Relaxed structures from a DFT study of gaseous SnH2Me2; name: dihydridodimethyltin

They can include metastable forms and fragments. An ion may have rearranged or come apart. Learned potentials proposed many of the starting structures.

The neutral form of SnH2Me2 (2 C, 8 H and 1 Sn atoms, singlet), relaxed in ωB97X-D3(BJ):
11
pbc="F F F"
Sn -0.186 0.023 0.811
H 0.582 1.003 1.982
H -1.399 -0.9 1.586
C -1.071 1.259 -0.689
H -1.807 1.931 -0.247
H -0.304 1.857 -1.183
H -1.568 0.641 -1.438
C 1.248 -1.281 -0.085
H 1.712 -1.918 0.669
H 2.029 -0.699 -0.577
H 0.764 -1.915 -0.829

The cation of SnH2Me2 (2 C, 8 H and 1 Sn atoms, charge +1, doublet), relaxed in ωB97X-D3(BJ):
11
pbc="F F F"
Sn 0.411 0.888 0.426
H -0.687 1.766 1.357
H 1.366 1.775 -0.645
C -1.285 0.201 -1.316
H -0.613 -0.351 -1.967
H -1.569 1.21 -1.603
H -1.949 -0.358 -0.663
C 0.997 -1.041 1.017
H 1.757 -0.928 1.795
H 1.428 -1.578 0.173
H 0.145 -1.583 1.426

The anion of SnH2Me2 (2 C, 8 H and 1 Sn atoms, charge -1, doublet), relaxed in ωB97X-D3(BJ):
11
pbc="F F F"
Sn -0.038 -0.045 1.11
H -0.173 1.192 2.528
H -1.701 -0.624 1.243
C -0.241 1.499 -0.443
H -0.953 2.27 -0.135
H 0.727 1.979 -0.625
H -0.582 1.051 -1.382
C 0.66 -1.646 -0.395
H 1.639 -1.361 -0.793
H -0.075 -1.697 -1.209
H 0.737 -2.617 0.102
